Relaxed structures: amorphous Si51P23Al21B5 oxide

A learned potential made each cell by melting and quenching, and DFT then relaxed it at 0 K.

A cell of the glass, with its volume free (Al7BO66P8Si17), relaxed in r2SCAN+rVV10:
99
Lattice="11.1495 0 0 0 11.1495 0 0 0 11.1495" pbc="T T T"
Si 0.874 1.413 0.047
O 6.944 5.687 0.024
O 0.43 11.007 0.218
O 6.649 0.041 0.304
B 3.399 2.123 0.376
O 10.75 2.307 0.417
O 4.56 1.391 0.526
O 9.115 0.276 0.657
O 7.861 3.21 0.84
O 2.228 1.708 0.907
O 0.446 6.186 0.961
O 3.543 5.468 1.134
Si 7.489 4.688 1.229
Al 9.174 2.098 1.286
Al 8 10.595 1.757
O 8.883 5.343 1.872
O 6.699 9.439 2.141
P 0.529 6.468 2.381
O 6.476 4.957 2.49
O 7.802 1.06 2.581
O 9.751 3.12 2.729
Si 3.246 5.409 2.712
O 9.289 9.694 2.707
O 0.057 7.839 2.868
O 1.934 6.296 3.044
P 9.562 4.569 3.053
O 5.387 2.268 3.255
O 3.304 3.891 3.254
O 10.926 5.339 3.266
O 4.429 6.223 3.468
P 6.105 9.547 3.528
O 4.811 8.767 3.62
Si 6.614 1.297 3.659
Si 10.014 8.685 3.696
O 5.792 11.032 3.831
Si 5.829 5.434 3.886
Si 4.372 3.087 4.239
O 9.128 7.436 4.301
O 8.854 4.818 4.363
O 7.141 9.124 4.566
O 5.398 4.229 4.841
O 6.315 6.671 4.82
Al 4.68 7.678 5.01
O 10.761 9.325 5.024
O 7.257 1.73 5.079
Al 7.729 7.612 5.289
O 3.663 2.287 5.392
Al 9.851 5.677 5.665
O 3.508 6.87 5.957
O 10.958 6.934 6.123
O 10.71 4.288 6.201
Si 0.145 8.481 6.33
O 5.087 8.856 6.256
Si 7.532 1.103 6.54
O 8.35 6.147 6.581
O 1.729 8.664 6.628
O 6.747 10.875 6.653
O 9.101 0.835 6.791
O 7.504 8.3 7.009
Al 3.199 2.363 7.064
Si 2.819 7.594 7.213
Si 6.231 9.457 7.159
O 1.776 3.304 7.367
O 0.493 0.448 7.503
Si 0.248 3.727 7.508
O 6.974 2.117 7.679
O 10.508 8.946 7.723
O 2.921 0.76 7.752
O 1.945 6.28 7.796
Si 10.196 1.07 7.948
Si 7.923 6.95 7.915
O 4.623 2.878 7.974
O 10.404 2.638 8.181
P 1.701 0.293 8.534
O 3.61 8.048 8.532
P 5.876 2.475 8.738
O 0.139 4.91 8.736
O 6.646 6.33 8.748
O 6.036 9.449 8.72
P 1.153 5.992 9.044
O 9.046 7.205 9.012
O 1.746 10.111 9.138
Si 10.315 8.223 9.151
O 9.76 0.364 9.328
O 5.525 1.034 9.395
O 0.451 7.256 9.546
O 1.414 1.456 9.616
Al 4.66 8.903 9.594
O 6.395 3.416 9.719
O 4.718 5.407 9.942
O 2.115 5.487 10.119
P 5.964 6.281 10.147
O 9.957 9.173 10.402
O 5.503 7.636 10.602
O 4.403 10.323 10.61
Si 10.127 10.757 10.71
P 5.352 0.352 10.818
O 3.465 3.291 10.816
Si 3.441 4.876 10.806

A cell of the glass, with its volume free (Al7B2O65P7Si17), relaxed in r2SCAN+rVV10:
98
Lattice="11.2321 0 0 0 11.2321 0 0 0 11.2321" pbc="T T T"
Si 10.214 0.151 0.094
O 7.261 6.512 0.072
P 7.889 5.173 0.196
O 0.558 11.037 0.227
O 9.314 10.09 0.275
Si 5.657 1.45 0.355
O 9.43 5.2 0.593
O 4.613 8.01 0.85
O 7.144 8.978 0.915
O 0.685 5.317 0.969
O 3.429 5.334 1.044
Si 1.818 10.37 1.001
O 7.037 1.093 1.145
O 9.701 1.275 1.16
Al 6.287 7.548 1.201
O 4.59 1.995 1.409
O 7.262 4.454 1.413
O 2.17 2.962 1.451
Si 2.144 4.597 1.601
O 2.576 0.323 1.804
O 1.304 9.065 1.878
Si 8.347 1.14 2.068
Si 3.155 1.847 2.128
B 6.789 5.192 2.549
O 6.374 6.439 2.537
O 8.439 11.099 3.047
O 8.338 2.477 3.08
O 1.954 4.901 3.154
P 0.579 8.817 3.241
O 10.817 10 3.236
O 10.975 7.552 3.261
O 3.503 2.178 3.695
O 6.872 4.442 3.688
O 0.794 2.603 3.812
O 6.071 2.054 3.909
O 10.683 4.896 3.999
P 7.283 2.988 4.074
Si 9.611 10.714 4.106
Si 0.892 4.194 4.15
O 1.632 8.787 4.305
O 1.681 0.142 4.635
O 10.302 0.846 4.601
Al 10.4 6.504 4.604
Si 0.626 1.311 4.781
Si 4.659 2.327 4.838
O 8.795 6.723 5.268
O 9.14 9.766 5.27
O 7.693 3.134 5.515
O 4.978 3.73 5.547
Al 2.253 9.964 5.514
O 1.539 4.459 5.63
O 3.925 9.936 5.922
O 4.562 1.199 5.961
O 0.13 6.642 6.046
O 6.518 10.657 6.016
O 0.742 1.86 6.279
Al 6.432 4.101 6.477
Al 7.921 9.826 6.497
Si 5.02 10.951 6.487
Si 0.567 5.257 6.67
O 7.014 5.742 6.657
P 8.137 6.773 6.658
O 10.597 4.119 6.934
O 7.556 8.167 6.903
O 1.401 9.502 6.928
Si 11.092 2.637 7.33
O 9.747 1.751 7.669
O 9.133 6.495 7.81
B 0.396 9.614 7.76
O 8.699 10.732 7.854
O 11.197 10.997 7.997
O 6.38 3.467 8.065
O 1.238 5.37 8.146
O 5.081 11.022 8.149
P 9.832 0.352 8.321
O 10.968 8.683 8.442
O 0.876 2.71 8.6
Al 9.85 7.563 9.04
Si 1.213 4.152 9.217
Si 6.215 3.849 9.576
Si 5.501 10.519 9.601
O 9.824 0.707 9.83
O 4.757 9.044 9.799
O 8.535 8.249 9.871
O 7.073 10.36 9.908
O 5.223 5.041 9.957
O 2.506 4.269 10.088
O 7.766 4.338 10.171
O 11.04 4.291 10.153
O 3.191 7.183 10.233
O 10.774 6.747 10.404
O 5.979 2.544 10.475
Al 3.668 5.466 10.56
O 4.955 0.206 10.823
P 3.82 8.414 10.848
Si 7.999 9.371 10.848
P 10.843 5.445 11.132
O 2.784 9.532 11.184

A cell of the glass, with its volume free (Al7B2O65P7Si17), relaxed in r2SCAN+rVV10:
98
Lattice="11.2329 0 0 0 11.2329 0 0 0 11.2329" pbc="T T T"
O 9.406 5.468 0.136
P 10.804 6.174 0.241
P 7.707 9.99 0.167
O 7.966 3.196 0.461
O 7.439 0.114 0.603
P 6.417 3.013 0.627
O 5.926 4.48 0.878
O 10.555 7.534 0.858
O 6.712 6.913 1.129
O 0.434 5.296 1.185
O 8.512 9.117 1.212
O 2.443 1.434 1.532
O 5.881 2.061 1.562
Si 6.445 5.581 1.956
Si 9.688 8.376 2.035
O 0.767 3.011 2.718
Si 0.484 4.576 2.732
O 7.755 4.999 2.686
O 10.755 9.249 2.771
Si 1.719 1.657 2.937
O 5.294 5.923 3.006
O 9.027 7.236 2.971
O 0.852 0.432 3.431
O 10.294 4.948 3.418
O 1.724 5.272 3.472
Si 8.897 5.752 3.577
O 5.588 8.567 3.64
O 7.275 10.523 3.824
O 3.33 7.309 3.945
Si 4.922 7.153 3.979
Al 11.035 10.45 4.002
O 2.879 1.9 4.074
O 4.603 11.055 4.11
Si 5.841 10.029 4.35
O 9.519 11.116 4.383
B 8.219 0.053 4.5
Si 2.217 6.317 4.586
O 0.94 7.267 4.844
Si 3.809 0.95 4.981
O 8.306 5.783 5.094
O 7.736 1.003 5.385
O 5.39 6.524 5.447
O 0.436 9.594 5.496
O 9.994 7.752 5.675
O 4.847 1.876 5.79
O 2.789 5.713 5.946
P 0.212 8.151 5.88
O 5.931 9.745 5.943
Al 6.772 5.527 5.979
O 2.911 0.207 6.138
O 6.32 3.938 6.312
Al 4.078 6.509 6.785
Al 9.189 6.7 6.806
Si 8.238 1.298 6.89
Si 5.719 2.597 6.905
O 9.109 2.696 6.908
O 3.996 8.217 7.011
O 10.013 5.232 7.269
O 7.423 6.492 7.272
O 0.688 7.738 7.285
Si 5.147 9.307 7.283
B 3.101 10.923 7.371
O 8.977 0.08 7.601
O 6.83 1.683 7.636
Si 9.672 3.82 7.893
O 4.326 10.585 7.898
O 4.968 5.773 8.093
O 9.067 7.98 8.115
O 1.949 10.761 8.137
O 4.67 2.894 8.185
O 6.327 8.768 8.263
Si 7.527 7.686 8.429
O 11.044 3.157 8.578
O 2.62 6.159 8.93
Al 1.239 7.173 8.879
Al 9.626 10.766 9.092
O 8.682 4.002 9.22
O 11.18 9.981 9.289
Si 4.101 5.86 9.44
P 1.454 10.04 9.43
O 1.953 8.619 9.55
P 4.587 2.945 9.698
O 10.175 1.101 9.79
P 11.063 2.303 9.873
O 7.29 6.992 9.87
O 4.022 4.314 10.116
O 0.18 6.345 10.107
O 8.507 9.869 10.086
O 1.26 2.104 10.217
O 3.823 1.794 10.253
O 6.035 2.858 10.295
O 4.747 6.9 10.538
O 1.97 10.793 10.639
Si 9.038 3.976 10.78
O 10.455 3.199 11.001
Si 6.215 7.508 10.955
Al 2.432 1.164 11.118
O 6.377 9.125 11.154

A cell of the glass, with its volume free (Al7BO66P8Si17), relaxed in r2SCAN+rVV10:
99
Lattice="11.5703 0 0 0 11.5703 0 0 0 11.5703" pbc="T T T"
O 4.961 0.124 0.214
O 0.941 8.425 0.295
Al 3.381 11.278 0.323
O 3.634 6.796 0.373
O 9.209 8.168 0.607
Al 6.015 1.341 0.814
O 6.064 7.591 0.854
O 3.212 9.624 0.953
O 0.184 0.332 1.113
Si 3.33 2.566 1.089
Si 10.226 11.343 1.06
O 7.532 2.583 1.3
O 2.608 1.029 1.457
O 4.846 2.524 1.473
O 9.431 0.979 1.886
O 2.364 3.594 1.858
O 6.994 0.363 2.038
Si 9.652 8.401 2.086
P 7.999 1.499 2.205
O 10.261 10.07 2.182
Si 1.242 0.465 2.287
O 10.828 7.356 2.528
Si 2.883 9.493 2.548
O 2.43 7.976 2.725
O 1.745 10.611 2.87
O 0.448 4.967 3.102
Si 1.946 4.336 3.243
O 8.625 8.714 3.291
O 0.685 1.382 3.491
O 4.146 9.791 3.514
O 2.981 5.531 3.601
O 7.982 2.01 3.682
Si 11.326 6.357 3.705
Si 2.536 7.021 4.04
Al 9.52 10.042 3.984
O 9.488 0.097 4.511
O 2.082 3.25 4.472
O 1.017 6.983 4.582
O 10.164 6.123 4.756
Si 8.831 1.474 4.947
Si 1.347 1.887 4.905
O 3.591 7.711 5.048
Si 4.309 9.176 5.011
O 9.862 2.766 5.193
O 10.384 9.243 5.243
O 2.147 0.602 5.433
O 5.853 9.043 5.451
O 1.02 9.707 6.119
O 3.573 10.147 6.066
O 0.392 2.251 6.208
O 7.601 4.292 6.16
O 6.755 6.704 6.169
O 8.079 1.252 6.357
Si 2.159 10.842 6.37
P 10.688 3.108 6.456
Al 10.399 6.239 6.454
P 11.143 9.218 6.559
O 11.049 4.539 6.681
Si 6.376 8.185 6.711
P 7.544 5.543 6.901
O 11.202 7.744 6.999
O 8.888 6.166 7.323
O 7.664 8.885 7.428
O 10.613 10.169 7.588
O 9.94 2.541 7.681
Si 8.603 1.531 7.863
O 5.204 8.142 7.859
O 2.013 11.33 7.888
O 6.709 5.44 8.243
O 7.368 2.438 8.495
O 9.031 0.315 8.747
O 2.816 3.771 8.754
B 7.757 9.172 8.768
O 4.271 10.431 8.856
O 3.73 1.392 8.98
Si 5.131 9.132 9.146
Si 3.058 11.469 9.095
O 8.959 9.092 9.426
Al 10.037 10.576 9.426
P 3.61 2.838 9.52
O 5.172 3.256 9.487
O 6.663 9.485 9.518
P 6.634 2.774 9.8
Si 6.975 5.595 9.835
O 1.906 8.142 9.751
O 0.001 9.794 9.926
O 11.006 7.377 10.113
O 8.171 6.53 10.167
O 7.271 4.058 10.367
P 0.51 8.444 10.367
O 5.529 6.056 10.46
Al 9.329 7.716 10.545
O 4.505 8.372 10.471
O 2.379 11.275 10.51
O 6.663 1.616 10.701
O 3.178 2.715 11.023
O 9.733 11.079 11.172
Al 2.681 8.205 11.399
P 5.058 7.149 11.481

A cell of the glass, with its volume free (Al6B2O64P8Si16), relaxed in r2SCAN+rVV10:
96
Lattice="11.0072 0 0 0 11.0072 0 0 0 11.0072" pbc="T T T"
O 4.192 0.224 0.166
O 2.042 10.043 0.179
O 6.864 2.239 0.401
O 9.413 5.655 0.464
O 3.17 5.462 0.631
O 0.896 6.875 0.634
O 9.896 2.923 0.652
O 8.521 0.513 0.931
O 3.581 2.368 0.97
O 5.741 4.564 0.983
P 3.306 10.291 1.054
Si 9.673 4.331 1.498
O 3.941 9.062 1.474
Si 9.793 10.329 1.464
Al 8.267 2.167 1.613
Si 4.415 5.219 1.599
Si 0.444 7.631 2.024
O 0.021 9.167 1.987
O 4.903 6.698 2.103
O 8.583 9.389 2.062
O 8.319 3.883 2.191
O 2.862 0.234 2.256
O 10.382 0.532 2.523
Si 3.186 1.827 2.465
O 10.976 4.457 2.494
O 10.221 6.859 2.807
O 6.363 8.44 2.846
O 1.865 2.637 2.925
O 1.797 7.415 2.939
O 4.032 4.496 3.001
O 7.734 1.599 3.219
P 5.377 7.405 3.358
Si 7.764 9.071 3.365
Si 0.658 3.469 3.545
O 4.332 2.068 3.605
P 10.685 0.816 4.012
O 4.179 8.142 4.009
O 10.575 2.394 4.106
Si 4.657 3.559 4.205
Si 2.651 7.648 4.241
O 7.195 10.37 4.188
Si 9.531 6.847 4.284
P 7.818 0.75 4.426
O 5.997 6.535 4.393
O 8.56 8.168 4.412
O 0.863 0.253 4.622
O 8.655 5.564 4.608
O 6.096 3.926 4.707
O 9.333 0.399 4.767
O 1.156 4.343 4.873
O 2.851 6.174 4.993
Al 7.033 5.321 5.258
O 1.969 8.563 5.345
O 10.744 7.078 5.36
O 3.528 3.848 5.466
O 7.165 1.369 5.599
P 2.403 4.862 5.617
Si 0.666 8.093 6.189
O 10.911 9.442 6.554
O 7 5.718 6.929
O 5.409 2.087 7.051
O 2.093 5.084 7.105
Si 6.872 1.39 7.306
O 10.268 0.883 7.402
O 7.355 10.74 7.374
O 8.296 2.395 7.482
O 1.189 7.29 7.499
Si 10.617 10.34 7.83
B 1.76 6.185 8.016
O 7.284 8.342 7.97
Al 7.559 6.632 8.223
P 9.509 1.935 8.296
O 9.299 9.632 8.475
P 7.746 9.695 8.453
Al 5.024 2.373 8.715
O 10.477 3.021 8.724
O 9.187 5.919 8.89
O 0.839 10.337 8.856
O 6.508 1.376 9.026
O 2.075 6.077 9.308
O 9.062 1.201 9.533
O 5.454 3.83 9.532
O 3.635 1.882 9.598
O 7.287 10.06 9.843
O 7.285 6.575 10.108
P 8.487 5.631 10.219
O 7.904 4.196 10.273
Al 7.549 0.765 10.408
Al 0.16 2.862 10.406
Si 0.826 10.816 10.416
O 1.021 1.382 10.578
Si 6.4 3.71 10.792
O 0.938 4.333 10.802
B 3.752 1.543 10.871
Si 1.747 5.697 10.877
O 10.423 10.299 10.968

A cell of the glass, with its volume free (Al7B2O65P7Si17), relaxed in r2SCAN+rVV10:
98
Lattice="10.8648 0 0 0 10.8648 0 0 0 10.8648" pbc="T T T"
O 6.207 8.476 0.218
O 10.237 0.549 0.31
O 2.589 1.523 0.294
O 8.689 2.432 0.797
O 10.85 4.475 1.006
O 0.743 9.206 1.125
O 6.458 6.639 1.617
P 2.846 1.23 1.74
O 4.175 0.264 1.804
O 0.519 6.674 1.805
O 6.183 1.687 1.919
Si 6.268 8.284 1.92
O 6.455 10.078 1.878
Al 7.66 2.606 2.111
O 2.17 4.818 2.225
P 0.659 5.186 2.156
O 4.749 4.855 2.335
P 5.635 0.365 2.359
O 3.464 2.534 2.386
O 7.31 4.231 2.382
Si 0.805 8.196 2.352
O 1.781 0.649 2.54
Si 6.269 5.395 2.591
O 4.78 8.345 2.656
Si 3.484 4.072 2.839
O 2.231 8.091 3.024
O 7.409 8.269 3.198
O 9.863 10.754 3.317
O 10.53 8.477 3.46
O 0.204 5.015 3.615
Si 3.602 8.501 3.733
O 8.214 1.963 3.763
O 10.747 2.558 3.782
O 5.613 0.336 3.934
Si 9.729 1.351 3.996
B 9.985 9.574 3.998
O 6.417 5.949 4.126
O 3.398 10.018 4.307
O 3.581 4.043 4.507
Si 7.129 7.368 4.518
Si 10.526 3.888 4.788
O 5.942 3.189 4.866
O 8.979 4.283 4.894
Si 4.394 0.173 5.035
O 3.78 7.514 5.021
Al 7.717 3.141 5.218
O 3.907 1.743 5.257
P 4.521 3.163 5.388
O 8.467 7.085 5.359
O 9.612 9.474 5.356
O 6.032 8.087 5.472
O 9.901 1.013 5.608
B 4.889 7.413 5.829
O 0.375 3.553 6.185
P 9.402 10.632 6.37
O 4.721 10.5 6.501
O 8.034 2.576 6.776
O 4.442 3.678 6.818
O 10.542 6.2 6.79
Si 9.025 6.682 6.799
O 7.999 10.746 6.852
O 4.841 6.671 6.973
O 2.128 10.258 7.08
O 7.932 5.589 7.471
O 10.383 10.478 7.529
Si 3.678 10.206 7.735
Al 7.506 1.351 7.862
Al 0.527 3.051 7.915
O 8.901 7.902 7.899
O 5.875 1.859 8.072
Al 0.836 6.178 8.141
O 3.63 8.667 8.141
Si 0.953 9.865 8.079
O 2.539 6.3 8.242
Si 3.888 7.1 8.226
O 1.673 1.865 8.25
Si 5.125 3.219 8.327
O 0.562 8.259 8.254
O 6.32 8.737 8.606
O 6.165 4.468 8.759
O 0.679 4.555 8.773
P 7.456 5.273 8.905
O 3.825 0.292 8.973
Si 9.985 7.921 9.092
O 8.308 1.047 9.354
Al 2.922 1.712 9.419
O 3.952 3.146 9.372
O 10.275 2.741 9.574
O 10.437 6.47 9.64
O 4.772 6.962 9.629
O 1.121 10.295 9.623
O 8.51 4.588 9.716
O 7.176 6.592 9.695
P 6.096 7.818 9.71
Al 10.304 4.538 10.068
O 9.73 9.037 10.202
Si 9.327 1.68 10.402
Si 0.031 10.029 10.805
